Relaxed structures from a DFT study of gaseous Mg(iPr-amd)2; name: bis(N,N'-diisopropylacetamidinato)magnesium

They can include metastable forms and fragments. An ion may have rearranged or come apart. Learned potentials proposed many of the starting structures.

The neutral form of Mg(iPr-amd)2 (16 C, 34 H, 1 Mg and 4 N atoms, singlet), relaxed in ωB97X-D3(BJ):
55
pbc="F F F"
Mg 0.028 0.006 0.027
C -3.217 1.721 0.062
C -2.153 2.399 -0.802
C -2.521 2.315 -2.288
N -0.884 1.754 -0.533
C 0.307 2.294 -0.777
C 0.501 3.703 -1.294
N 1.333 1.481 -0.539
C 2.721 1.878 -0.663
C 3.532 0.66 -1.109
C 3.253 2.432 0.664
H -3.282 0.649 -0.192
H -4.21 2.173 -0.09
H -2.955 1.799 1.129
H -2.121 3.467 -0.512
H -3.498 2.784 -2.491
H -1.764 2.814 -2.914
H -2.571 1.258 -2.601
H 0.893 3.669 -2.322
H -0.435 4.273 -1.301
H 1.235 4.242 -0.678
H 2.837 2.659 -1.437
H 4.602 0.903 -1.213
H 3.433 -0.15 -0.368
H 3.162 0.281 -2.075
H 3.165 1.665 1.451
H 4.313 2.727 0.584
H 2.674 3.311 0.988
C 0.178 -2.287 -2.836
C -0.453 -2.886 -1.579
C -1.948 -3.154 -1.791
N -0.231 -1.962 -0.485
C -0.277 -2.289 0.804
C -0.481 -3.701 1.306
N -0.139 -1.256 1.632
C -0.081 -1.384 3.074
C 1.366 -1.562 3.552
C -0.709 -0.135 3.694
H 0.05 -2.948 -3.707
H -0.292 -1.316 -3.067
H 1.254 -2.112 -2.682
H 0.049 -3.853 -1.384
H -2.404 -3.598 -0.893
H -2.47 -2.205 -1.999
H -2.12 -3.838 -2.638
H 0.281 -3.958 2.056
H -1.464 -3.783 1.794
H -0.437 -4.438 0.496
H -0.668 -2.258 3.415
H 1.423 -1.649 4.649
H 1.97 -0.695 3.239
H 1.822 -2.463 3.11
H -0.158 0.764 3.37
H -1.755 -0.026 3.368
H -0.686 -0.174 4.795

The cation of Mg(iPr-amd)2 (16 C, 34 H, 1 Mg and 4 N atoms, charge +1, doublet), relaxed in ωB97X-D3(BJ):
55
pbc="F F F"
Mg 0.029 -0.079 -0.033
C 3.182 1.195 -2.22
C 2.779 1.746 -0.843
C 3.542 1.066 0.292
N 1.364 1.475 -0.663
C 0.392 2.347 -0.958
C 0.625 3.742 -1.458
N -0.79 1.777 -0.715
C -2.077 2.435 -0.858
C -2.343 3.235 0.427
C -3.135 1.362 -1.101
H 2.985 0.113 -2.274
H 4.258 1.362 -2.378
H 2.633 1.691 -3.035
H 2.964 2.833 -0.82
H 4.622 1.246 0.184
H 3.227 1.453 1.273
H 3.372 -0.022 0.274
H 1.096 4.345 -0.667
H 1.306 3.731 -2.321
H -0.31 4.231 -1.754
H -2.046 3.129 -1.715
H -3.33 3.714 0.36
H -2.339 2.567 1.302
H -1.588 4.02 0.581
H -3.181 0.668 -0.246
H -4.126 1.823 -1.222
H -2.913 0.783 -2.01
C 0.641 -2.545 -2.661
C -0.165 -3.05 -1.465
C -1.607 -3.376 -1.865
N -0.119 -2.027 -0.431
C -0.345 -2.246 0.867
C -0.611 -3.609 1.455
N -0.334 -1.139 1.615
C -0.496 -1.132 3.06
C 0.858 -1.257 3.764
C -1.207 0.161 3.457
H 0.65 -3.281 -3.48
H 0.198 -1.612 -3.053
H 1.683 -2.341 -2.371
H 0.32 -3.975 -1.106
H -2.186 -3.748 -1.005
H -2.109 -2.47 -2.243
H -1.639 -4.142 -2.655
H 0.022 -3.778 2.337
H -1.66 -3.668 1.784
H -0.431 -4.413 0.733
H -1.135 -1.976 3.376
H 0.742 -1.252 4.86
H 1.509 -0.412 3.484
H 1.374 -2.187 3.479
H -0.606 1.035 3.148
H -2.193 0.229 2.971
H -1.354 0.223 4.546
